Relaxed structures from a DFT study of an O vacancy near the interface of amorphous Al2O3 on amorphous In3GaZn2O8

They can include metastable forms and reference structures, such as a clean host or a free molecule. Learned potentials proposed many of the starting structures, and made any amorphous part.

A reaction's end (Al52Ga10H2In30O157Zn20, charge +2), relaxed in r2SCAN:
271
Lattice="11 0 0 0 11 0 0 0 26.1985" pbc="T T T"
H 9.74 6.875 0.106
O 7.529 9.514 0.233
O 0.287 9.979 0.205
In 8.333 3.721 0.325
In 2.663 3.656 0.643
O 5.574 7.189 0.666
Zn 3.606 0.284 0.776
Zn 6.87 0.266 0.816
O 5.897 3.215 1.116
Ga 5.737 5.279 1.066
O 9.31 5.546 1.133
In 3.487 7.452 1.098
O 1.26 7.631 1.107
In 9.363 9.282 1.103
O 3.839 5.229 1.409
In 0.364 5.768 1.541
Zn 0.095 2.348 1.616
O 9.228 2.529 1.693
O 3.232 9.628 1.752
O 3.287 1.974 1.922
Zn 1.312 9.679 1.97
O 1.126 3.897 2.331
H 9.633 7.944 2.27
O 5.806 0.112 2.436
O 0.844 0.749 2.59
O 8.833 10.68 2.6
O 6.548 5.571 2.75
In 5.343 2.142 2.778
Zn 8.502 5.61 2.934
O 3.911 7.24 3.174
Zn 4.1 5.167 3.416
Ga 2.339 1.51 3.499
Ga 10.328 0.069 3.602
Zn 8.859 2.642 3.551
O 0.514 6.503 3.591
In 4.254 9.439 3.595
O 0.244 9.414 3.663
O 7.138 1.958 3.949
O 9.514 4.366 4.124
Ga 10.233 7.78 4.126
O 4.715 3.529 4.197
O 6.135 8.917 4.21
In 7.229 10.706 4.186
O 3.506 0.323 4.312
Zn 2.309 7.09 4.333
In 0.655 4.351 4.403
O 8.57 7.04 4.389
In 6.391 6.869 4.521
O 10.051 1.49 4.663
O 2.618 5.256 4.815
O 1.783 2.545 4.915
O 2.91 8.69 5.242
Zn 1.176 9.473 5.455
In 6.294 2.902 5.63
O 8.852 10.133 5.581
O 6.937 5.029 5.673
O 10.778 8.077 5.91
O 6.338 0.481 6.003
Zn 4.309 0.509 6.065
In 9.015 4.809 6.171
O 5.117 6.883 6.21
In 3.131 3.927 6.264
O 0.167 4.856 6.382
In 9.188 1.014 6.541
Zn 1.166 1.604 6.57
O 4.507 2.387 6.61
O 8.08 2.902 6.776
O 1.012 10.678 6.896
In 8.938 8.509 7.017
Zn 0.376 6.588 7.106
In 3.915 8.235 7.138
Zn 5.894 5.495 7.303
O 10.575 2.182 7.444
O 9.28 6.43 7.569
O 4.277 10.285 7.604
O 2.128 2.824 7.77
O 1.782 7.779 7.866
O 7.125 8.714 7.985
In 6.423 10.755 8.022
O 4.179 4.732 8.054
Ga 0.941 9.481 8.268
O 8.387 0.493 8.421
In 4.005 2.529 8.713
O 10.186 9.089 8.789
O 5.957 1.706 8.918
In 7.768 2.783 8.893
O 6.821 4.828 8.901
In 0.366 3.046 9.128
Zn 8.617 5.62 9.246
O 4.382 8.014 9.236
O 9.424 3.879 9.718
Zn 2.273 7.497 9.828
O 1.812 9.633 9.878
In 3.956 10.086 9.883
O 3.277 1.047 9.984
In 4.8 5.218 10.043
In 6.561 8.17 9.959
O 6.084 10.216 10.184
In 9.232 0.107 10.276
O 10.874 1.308 10.299
O 1.819 3.769 10.407
O 8.501 7.203 10.407
Ga 10.157 8.045 10.383
O 0.52 6.888 10.613
Zn 1.518 0.452 10.666
O 4.614 3.257 10.705
Zn 5.925 1.62 10.927
O 7.936 1.707 10.895
O 3.197 6.317 11.06
O 6.013 6.477 11.157
O 9.848 9.517 11.531
Ga 2.989 2.796 11.583
In 9.19 2.989 11.917
In 1.413 5.329 11.881
O 3.742 9.524 12.004
Zn 7.862 6.402 12.161
O 2.099 1.329 12.306
In 4.493 7.46 12.316
O 10.822 4.02 12.46
O 7.945 4.562 12.646
O 6.26 8.572 12.646
O 5.293 1.232 12.686
Zn 5.503 10.343 12.803
O 2.905 4.121 12.855
O 10.002 1.38 13.259
Ga 9.92 8.972 13.319
O 8.702 7.572 13.5
Ga 0.823 1.45 13.584
In 2.451 9.465 13.63
O 0.62 8.376 13.719
O 0.902 5.67 14.046
O 3.388 7.532 14.003
Ga 5.885 2.052 14.196
Al 10.946 4.234 14.194
O 5.666 3.896 14.261
Al 7.496 4.221 14.317
O 7.704 2.416 14.435
Zn 3.833 4.487 14.392
O 1.304 10.954 14.543
In 7.127 8.514 14.574
O 0.917 2.875 14.734
O 6.332 10.455 14.661
O 9.39 9.932 14.825
Al 0.742 7.108 14.96
O 9.448 4.477 15.127
In 9.145 1.083 15.202
O 7.272 5.711 15.374
O 3.066 9.406 15.704
Al 3.631 7.655 15.849
O 5.242 1.583 15.921
O 4.034 5.789 15.902
O 10.2 7.272 15.866
O 5.608 7.7 15.93
Al 8.953 6.003 15.989
O 1.914 6.919 16.232
Al 1.815 10.543 16.236
Al 6.133 0.072 16.278
O 2.999 3.544 16.268
Al 9.75 8.974 16.318
Al 5.748 5.875 16.397
Al 1.223 2.653 16.495
O 8.067 8.459 16.621
O 10.383 2.065 16.69
Al 2.364 5.215 16.681
O 7.817 0.404 16.776
O 2.065 1.155 16.852
Al 4.531 2.888 16.938
O 0.283 9.74 16.908
O 0.638 4.339 17.016
O 5.715 4.204 17.224
Al 9.761 3.62 17.329
O 5.489 9.868 17.396
Al 6.519 8.294 17.484
O 8.877 5.21 17.577
O 8.023 2.919 17.785
O 3.849 7.773 17.86
O 6.59 6.439 17.972
Al 7.244 4.482 18.111
O 2.58 10.282 18.21
Al 7.901 1.265 18.313
Al 4.071 9.428 18.331
O 4.19 2.061 18.441
O 2.532 5.322 18.437
Al 0.819 9.638 18.635
Al 2.537 1.158 18.678
O 1.417 2.594 18.776
Al 2.687 6.984 18.929
Al 1.081 4.395 19.05
O 10.186 3.523 19.144
O 6.45 0.659 19.154
O 1.309 8.031 19.153
O 6.804 8.589 19.245
O 10.121 9.119 19.232
O 9.303 0.919 19.345
O 0.763 0.226 19.518
Al 10.862 1.883 19.493
O 0.027 5.783 19.453
Al 7.191 6.856 19.688
Al 5.054 1.605 19.949
O 7.465 4.78 19.869
Al 9.41 5.063 19.921
Al 10.639 7.472 19.886
O 8.901 6.842 20.044
O 4.508 9.419 20.136
Al 6.352 10.066 20.244
Al 9.447 10.382 20.224
O 3.323 0.933 20.396
O 3.404 6.819 20.535
O 5.896 2.898 20.949
O 1.821 4.331 20.882
O 5.913 6.454 20.887
O 7.937 10.271 21.047
O 0.429 1.91 21.25
Al 6.124 4.698 21.301
Al 4.787 7.822 21.276
Al 0.938 0.201 21.371
O 5.556 0.435 21.393
Al 3.778 10.545 21.466
O 9.807 4.625 21.606
Al 2.921 5.521 21.621
O 0.128 7.473 21.603
O 2.065 9.857 21.573
O 10.399 10.428 21.694
O 6.107 8.846 21.989
Al 1.36 3.106 22.055
O 4.334 4.597 22.204
Al 6.485 1.774 22.264
Al 1.671 8.154 22.376
Al 0.083 5.765 22.46
O 3.583 8.253 22.593
Al 7.51 9.619 22.612
O 8.152 2.292 22.768
O 7.153 4.863 22.835
O 1.846 6.309 22.786
O 2.72 2.394 23.019
Al 8.811 4.112 22.988
O 0.62 4.046 23.308
O 3.947 10.918 23.287
O 8.95 8.973 23.399
Al 10.452 10.045 23.39
O 0.944 0.378 23.477
Al 4.114 3.395 23.49
O 7.021 0.073 23.623
O 5.574 2.394 23.681
O 9.777 5.955 23.675
Al 2.595 0.828 23.881
O 0.645 8.752 23.895
Al 6.503 5.777 24.224
O 4.926 6.391 24.171
Al 9.139 7.434 24.212
Al 4.097 7.883 24.212
Al 8.37 1.319 24.268
Al 5.364 10.78 24.336
O 9.766 0.277 24.605
O 9.361 3.535 24.659
O 7.484 7.178 24.758
O 5.317 9.09 24.834
Al 0.12 3.768 24.938
O 4.019 3.377 25.276
Al 0.487 0.55 25.353
O 2.78 8.046 25.359
O 2.314 0.542 25.568
Al 5.676 2.554 25.592
O 6.66 4.705 25.63
Al 1.01 8.357 25.621
O 7.452 1.834 25.701
O 5.163 0.745 25.822
O 10.047 7.675 25.774
Al 6.506 8.227 25.825
O 0.428 2.257 25.861
O 1.075 4.836 25.975

A reaction's end (Al52Ga10H2In30O157Zn20, charge +2), relaxed in r2SCAN:
271
Lattice="11 0 0 0 11 0 0 0 26.1985" pbc="T T T"
O 7.468 9.622 0.076
O 0.519 10.188 0.161
In 8.344 3.595 0.368
In 2.654 3.724 0.61
In 9.442 9.757 0.575
O 5.626 7.188 0.667
Zn 6.745 0.234 0.832
Zn 3.553 0.35 0.763
O 5.992 3.165 1.113
Ga 5.795 5.287 1.067
In 3.523 7.455 1.082
O 1.309 7.726 1.145
O 9.261 5.282 1.328
O 3.906 5.23 1.4
In 0.235 5.919 1.384
H 8.444 7.413 1.439
Zn 0.093 2.425 1.579
O 9.215 2.314 1.733
O 3.28 9.685 1.716
O 3.31 2.02 1.927
H 8.12 7.896 1.91
Zn 1.362 9.659 1.977
O 1.095 3.987 2.223
O 5.808 0.062 2.505
O 8.921 10.438 2.481
O 0.858 0.777 2.55
In 5.398 2.112 2.761
O 6.508 5.535 2.82
Zn 8.483 5.45 3.105
O 3.92 7.306 3.14
Zn 4.225 5.159 3.404
Ga 10.351 0.031 3.457
Ga 2.347 1.536 3.479
O 0.488 6.535 3.528
Zn 8.919 2.573 3.599
In 4.259 9.452 3.589
O 0.248 9.372 3.657
O 7.188 1.892 3.986
O 4.786 3.477 4.135
O 8.602 7.123 4.214
Ga 10.281 7.777 4.222
In 7.217 10.665 4.245
O 3.393 0.281 4.345
O 9.591 4.261 4.298
In 0.736 4.445 4.27
Zn 2.343 7.085 4.28
O 6.117 8.889 4.271
In 6.458 6.855 4.594
O 10.043 1.309 4.682
O 2.733 5.256 4.718
O 1.727 2.59 4.856
O 2.866 8.681 5.253
Zn 1.182 9.54 5.474
In 6.225 2.919 5.609
O 7.074 5.016 5.736
O 8.728 10.052 5.681
O 6.207 0.457 5.994
O 10.781 8.084 5.978
Zn 4.219 0.573 6.08
O 5.102 6.834 6.221
Zn 1.016 1.674 6.447
In 2.857 4.048 6.401
In 9.252 4.417 6.388
O 0.592 4.877 6.375
In 9.206 0.922 6.586
O 4.37 2.482 6.574
O 7.93 2.735 6.814
O 0.752 10.752 6.893
In 8.921 8.387 7.047
Zn 0.444 6.594 7.128
In 3.906 8.223 7.122
O 10.413 2.547 7.222
Zn 5.88 5.422 7.279
O 9.395 6.238 7.556
O 4.212 10.283 7.611
O 2.026 2.661 7.812
O 1.787 7.842 7.873
O 7.094 8.637 7.96
In 6.402 10.708 7.971
O 4.088 4.74 8.076
Ga 0.878 9.518 8.266
O 8.37 0.458 8.446
In 3.962 2.503 8.682
O 10.151 9.011 8.779
O 5.89 1.637 8.908
In 7.673 2.73 8.921
O 6.767 4.786 8.915
In 0.311 3.008 9.111
Zn 8.575 5.567 9.243
O 4.365 7.998 9.23
O 9.363 3.805 9.721
Zn 2.247 7.518 9.827
In 6.52 8.133 9.929
O 1.79 9.636 9.858
In 3.943 10.075 9.863
O 3.3 1.048 10.044
O 10.88 1.147 10.011
In 4.753 5.213 10.042
O 6.083 10.18 10.15
In 9.167 0.085 10.328
O 1.777 3.739 10.385
O 8.47 7.163 10.379
Ga 10.127 8.008 10.382
Zn 1.508 0.435 10.649
O 0.5 6.867 10.606
O 4.588 3.249 10.68
Zn 5.835 1.569 10.912
O 7.876 1.676 10.923
O 3.16 6.318 11.057
O 5.973 6.473 11.154
O 9.818 9.488 11.526
Ga 2.964 2.764 11.553
In 1.389 5.3 11.849
In 9.085 3.002 11.953
O 3.717 9.522 11.996
Zn 7.811 6.428 12.156
O 2.019 1.326 12.281
In 4.459 7.459 12.311
O 10.78 3.987 12.419
O 7.854 4.578 12.608
O 5.247 1.218 12.694
O 6.227 8.56 12.666
O 2.877 4.086 12.837
Zn 5.474 10.331 12.824
O 9.962 1.352 13.218
Ga 9.899 8.967 13.321
O 8.677 7.573 13.493
Ga 0.777 1.442 13.585
In 2.429 9.471 13.629
O 0.603 8.375 13.704
O 0.881 5.66 14.008
O 3.364 7.535 14.004
Al 10.912 4.233 14.147
Ga 5.862 2.056 14.185
O 5.641 3.896 14.27
Al 7.473 4.243 14.3
O 7.69 2.425 14.387
Zn 3.807 4.49 14.37
O 1.278 10.957 14.549
In 7.103 8.504 14.583
O 0.861 2.874 14.728
O 6.332 10.46 14.661
O 9.389 9.94 14.823
Al 0.728 7.096 14.932
O 9.388 4.516 14.997
In 9.115 1.089 15.194
O 7.239 5.733 15.355
O 3.042 9.41 15.7
O 10.183 7.268 15.839
Al 3.612 7.657 15.848
O 5.231 1.588 15.914
O 4.019 5.785 15.896
Al 8.94 5.989 15.94
O 5.591 7.703 15.942
O 1.891 6.908 16.213
Al 1.791 10.542 16.243
Al 6.122 0.078 16.277
O 2.972 3.541 16.262
Al 9.743 8.969 16.308
Al 5.733 5.877 16.4
Al 1.187 2.657 16.491
O 8.057 8.476 16.619
O 10.345 2.08 16.695
Al 2.345 5.213 16.675
O 7.803 0.423 16.777
O 2.027 1.158 16.858
Al 4.519 2.895 16.93
O 0.264 9.735 16.926
O 0.606 4.334 17.037
O 5.711 4.206 17.227
Al 9.748 3.606 17.416
O 5.481 9.873 17.393
O 8.864 5.188 17.517
Al 6.514 8.3 17.487
O 8.013 2.913 17.837
O 3.832 7.785 17.844
O 6.594 6.436 17.974
Al 7.245 4.491 18.117
O 2.57 10.285 18.213
Al 7.897 1.252 18.333
Al 4.066 9.436 18.335
O 4.184 2.055 18.43
O 2.52 5.33 18.426
Al 2.525 1.161 18.68
Al 0.812 9.638 18.654
O 1.397 2.596 18.784
Al 2.688 6.99 18.92
Al 1.089 4.401 19.071
O 6.453 0.636 19.172
O 10.164 3.528 19.222
O 1.306 8.024 19.156
O 6.813 8.589 19.243
O 10.135 9.123 19.284
O 9.302 0.918 19.368
O 0.759 0.23 19.543
Al 10.861 1.884 19.526
O 0.023 5.771 19.509
Al 7.205 6.861 19.687
Al 5.051 1.589 19.937
O 7.489 4.781 19.88
Al 10.652 7.473 19.924
Al 9.412 5.077 20.026
O 8.909 6.853 20.064
O 4.515 9.412 20.133
Al 6.367 10.043 20.277
Al 9.463 10.391 20.264
O 3.33 0.924 20.39
O 3.436 6.823 20.505
O 1.869 4.326 20.85
O 5.912 2.88 20.936
O 5.932 6.446 20.878
O 7.956 10.251 21.08
O 0.439 1.933 21.268
Al 6.122 4.694 21.298
Al 4.809 7.814 21.263
Al 0.947 0.222 21.399
O 5.548 0.412 21.398
Al 3.782 10.53 21.469
Al 2.955 5.524 21.585
O 0.154 7.481 21.634
O 2.07 9.873 21.571
O 10.402 10.467 21.746
O 9.748 4.724 21.751
Al 1.407 3.126 22.042
O 6.143 8.82 21.963
Al 6.458 1.739 22.246
O 4.372 4.612 22.172
Al 1.712 8.172 22.38
Al 0.145 5.811 22.559
O 3.622 8.274 22.576
Al 7.563 9.527 22.631
O 8.16 2.171 22.753
O 7.155 4.807 22.836
O 1.929 6.329 22.764
Al 8.724 3.92 22.95
O 2.795 2.436 22.953
O 0.681 4.074 23.277
O 3.952 10.915 23.298
O 9.01 8.918 23.448
Al 10.5 10.008 23.421
O 0.97 0.457 23.492
Al 4.16 3.442 23.486
O 7.021 10.991 23.626
O 5.598 2.396 23.669
Al 2.648 0.913 23.846
O 0.769 8.819 23.872
O 10.193 6.077 24.009
O 5.009 6.386 24.138
Al 6.581 5.756 24.246
Al 4.108 7.836 24.195
Al 8.316 1.177 24.261
Al 5.363 10.731 24.352
Al 9.298 7.451 24.462
O 9.302 3.654 24.624
O 9.77 0.212 24.7
O 7.582 7.139 24.807
O 5.316 9.041 24.815
Al 0.048 4.024 24.886
Al 0.57 0.739 25.319
O 4.062 3.43 25.267
O 2.8 8.008 25.352
O 2.377 0.876 25.545
Al 5.697 2.571 25.579
O 6.679 4.668 25.639
Al 1.026 8.42 25.624
O 7.464 1.792 25.668
O 5.158 0.746 25.811
O 0.324 2.429 25.806
Al 6.539 8.211 25.8
O 1.124 4.97 25.932
O 10.178 8.008 25.892

A reaction's end (Al52Ga10H2In30O157Zn20, charge +2), relaxed in HSE06:
271
Lattice="11 0 0 0 11 0 0 0 26.1985" pbc="T T T"
O 7.606 9.508 0.183
O 0.361 10.051 0.199
In 8.208 3.5 0.364
Zn 3.563 0.322 0.744
In 2.736 3.751 0.651
O 5.629 7.345 0.736
Zn 6.896 0.165 0.837
H 8.912 6.19 0.87
O 6.038 3.063 1.007
In 9.457 9.231 1.01
Ga 5.824 5.492 1.099
In 3.523 7.544 1.105
O 1.331 7.707 1.141
O 3.962 5.275 1.393
O 9.263 5.458 1.391
In 0.369 5.9 1.436
Zn 0.156 2.402 1.574
O 9.297 2.636 1.804
O 3.264 9.693 1.756
O 3.319 2.017 1.892
Zn 1.345 9.716 1.961
O 1.146 4.009 2.253
H 9.655 7.934 2.282
O 5.852 0.066 2.461
O 0.874 0.815 2.579
O 8.879 10.624 2.553
In 5.448 2.09 2.702
O 6.54 5.608 2.831
O 3.934 7.319 3.148
Zn 8.444 5.481 3.313
Zn 4.231 5.134 3.414
Ga 10.366 0.084 3.513
Ga 2.393 1.56 3.487
O 0.518 6.513 3.547
In 4.253 9.468 3.612
Zn 8.943 2.584 3.664
O 0.274 9.442 3.662
O 7.203 1.914 3.977
O 4.818 3.435 4.058
Ga 10.247 7.808 4.068
In 7.241 10.694 4.233
O 3.462 0.32 4.328
O 9.621 4.3 4.349
In 0.774 4.452 4.312
Zn 2.371 7.077 4.304
O 6.102 8.945 4.3
O 8.562 7.144 4.432
In 6.417 6.922 4.636
O 10.089 1.366 4.741
O 2.781 5.246 4.741
O 1.749 2.598 4.862
O 2.869 8.7 5.25
Zn 1.151 9.51 5.484
In 6.219 2.917 5.586
O 7.027 4.996 5.704
O 8.752 10.111 5.681
O 10.771 8.058 5.873
O 6.257 0.496 6.009
Zn 4.265 0.591 6.08
O 5.093 6.853 6.242
In 9.238 4.409 6.42
O 0.686 4.88 6.403
Zn 1.004 1.688 6.456
In 2.827 4.072 6.462
In 9.186 0.954 6.615
O 4.374 2.515 6.569
O 7.915 2.754 6.828
In 8.937 8.368 6.934
O 0.781 10.754 6.894
Zn 0.428 6.619 7.084
In 3.887 8.246 7.109
O 10.403 2.586 7.239
Zn 5.868 5.407 7.272
O 9.406 6.204 7.54
O 4.265 10.28 7.591
O 2.026 2.647 7.847
O 1.778 7.861 7.848
O 7.138 8.637 7.885
In 6.435 10.708 7.973
O 4.084 4.736 8.09
Ga 0.87 9.532 8.268
O 8.379 0.488 8.482
In 3.972 2.476 8.674
O 10.155 8.968 8.72
O 5.902 1.643 8.937
In 7.662 2.748 8.937
O 6.766 4.795 8.911
In 0.296 3.009 9.128
Zn 8.583 5.566 9.246
O 4.367 7.984 9.185
O 9.352 3.801 9.737
Zn 2.197 7.535 9.816
In 6.516 8.084 9.809
O 1.806 9.635 9.844
In 3.972 10.039 9.848
O 3.359 0.997 10.007
O 10.914 1.125 9.978
In 4.704 5.236 10.035
O 6.103 10.108 10.109
In 9.174 0.152 10.372
O 1.709 3.816 10.398
O 8.447 7.169 10.367
Ga 10.085 8.041 10.352
Zn 1.568 0.458 10.619
O 0.46 6.911 10.632
O 4.522 3.273 10.671
Zn 5.79 1.606 10.927
O 7.874 1.716 10.953
O 3.129 6.353 11.043
O 5.939 6.5 11.109
O 9.789 9.51 11.516
Ga 2.901 2.887 11.564
In 1.328 5.367 11.871
In 9.053 3.043 12.002
O 3.718 9.52 12.002
O 2.012 1.414 12.239
Zn 7.762 6.488 12.168
In 4.443 7.463 12.297
O 10.753 4.004 12.457
O 5.3 1.196 12.712
O 7.857 4.634 12.663
O 6.195 8.507 12.745
O 2.865 4.197 12.838
Zn 5.483 10.304 12.848
O 9.982 1.367 13.226
Ga 9.896 8.984 13.32
O 8.669 7.611 13.506
Ga 0.798 1.461 13.574
In 2.44 9.437 13.639
O 0.596 8.396 13.731
O 0.826 5.696 14.005
O 3.37 7.52 14.005
Ga 5.889 2.039 14.203
Al 10.912 4.24 14.183
O 5.643 3.877 14.291
Al 7.458 4.25 14.334
O 7.713 2.437 14.38
Zn 3.812 4.478 14.393
O 1.351 10.979 14.516
In 7.102 8.506 14.618
O 0.896 2.889 14.72
O 6.351 10.462 14.684
O 9.41 9.959 14.832
Al 0.716 7.111 14.956
O 9.411 4.495 15.091
In 9.129 1.095 15.19
O 7.252 5.722 15.399
O 3.051 9.394 15.701
O 5.257 1.586 15.93
O 4.027 5.786 15.917
O 10.177 7.278 15.866
Al 3.613 7.642 15.851
Al 8.946 5.994 15.988
O 5.598 7.696 15.963
O 1.895 6.892 16.213
Al 1.816 10.55 16.225
Al 6.144 0.076 16.298
O 2.998 3.542 16.257
Al 9.748 8.986 16.315
Al 5.734 5.879 16.428
Al 1.206 2.656 16.484
O 8.06 8.49 16.628
O 10.363 2.082 16.663
Al 2.357 5.206 16.691
O 7.824 0.436 16.774
O 2.048 1.161 16.848
Al 4.537 2.894 16.937
O 0.29 9.742 16.898
O 0.633 4.333 17.014
O 5.718 4.208 17.242
Al 9.763 3.614 17.366
O 5.495 9.868 17.405
Al 6.521 8.292 17.501
O 8.883 5.202 17.571
O 8.028 2.928 17.816
O 3.834 7.773 17.857
O 6.601 6.434 17.988
Al 7.25 4.495 18.126
O 2.589 10.29 18.196
Al 7.915 1.271 18.322
Al 4.071 9.425 18.326
O 4.198 2.063 18.435
O 2.525 5.317 18.441
Al 0.832 9.638 18.626
Al 2.542 1.161 18.671
O 1.419 2.593 18.773
Al 2.686 6.979 18.93
Al 1.084 4.388 19.066
O 1.315 8.028 19.138
O 6.466 0.662 19.154
O 10.198 3.52 19.165
O 10.138 9.114 19.215
O 9.324 0.917 19.338
O 6.8 8.575 19.254
O 0.78 0.222 19.519
Al 10.882 1.878 19.51
O 0.033 5.775 19.464
Al 7.207 6.849 19.701
Al 5.07 1.609 19.942
O 7.479 4.793 19.886
Al 9.418 5.068 19.947
Al 10.656 7.471 19.885
O 8.918 6.847 20.042
O 4.516 9.419 20.126
Al 9.478 10.379 20.21
Al 6.367 10.058 20.256
O 3.343 0.939 20.38
O 3.423 6.805 20.522
O 1.835 4.323 20.889
O 5.938 6.453 20.912
O 5.91 2.91 20.959
O 7.969 10.245 21.028
O 0.458 1.906 21.245
Al 6.144 4.708 21.345
Al 4.802 7.819 21.26
Al 0.967 0.193 21.385
O 5.579 0.445 21.381
Al 3.792 10.552 21.433
O 2.103 9.839 21.545
O 9.796 4.638 21.628
Al 2.936 5.515 21.618
O 0.166 7.466 21.591
O 10.426 10.415 21.674
O 6.121 8.856 21.953
Al 1.362 3.108 22.069
Al 6.509 1.781 22.249
O 4.361 4.618 22.228
Al 1.708 8.144 22.368
Al 0.088 5.776 22.465
O 3.615 8.185 22.6
Al 7.568 9.545 22.582
O 8.169 2.274 22.799
O 1.858 6.285 22.785
O 7.158 4.848 22.906
O 2.752 2.431 23.01
Al 8.841 4.148 23.053
O 3.954 10.91 23.245
O 0.58 4.021 23.312
O 0.986 0.402 23.414
O 9.006 8.919 23.373
Al 10.488 9.995 23.356
Al 4.152 3.406 23.501
O 7.045 10.994 23.585
O 5.585 2.351 23.682
O 9.801 5.971 23.685
Al 2.625 0.853 23.837
O 0.74 8.787 23.851
Al 8.364 1.184 24.209
Al 4.106 7.816 24.225
Al 6.584 5.796 24.306
O 4.981 6.349 24.293
Al 9.255 7.447 24.339
Al 5.375 10.713 24.265
O 9.81 0.233 24.545
O 9.324 3.637 24.748
O 7.551 7.224 24.772
O 5.331 9.044 24.778
Al 0.091 3.786 24.953
Al 0.509 0.567 25.302
O 4.064 3.337 25.287
O 2.79 8.015 25.362
O 2.327 0.619 25.516
O 7.478 1.69 25.649
Al 5.638 2.369 25.568
Al 0.99 8.373 25.607
O 5.162 0.625 25.784
O 0.365 2.254 25.83
O 6.838 4.921 25.828
O 10.216 7.755 25.788
Al 6.544 8.268 25.788
O 1.088 4.847 25.96
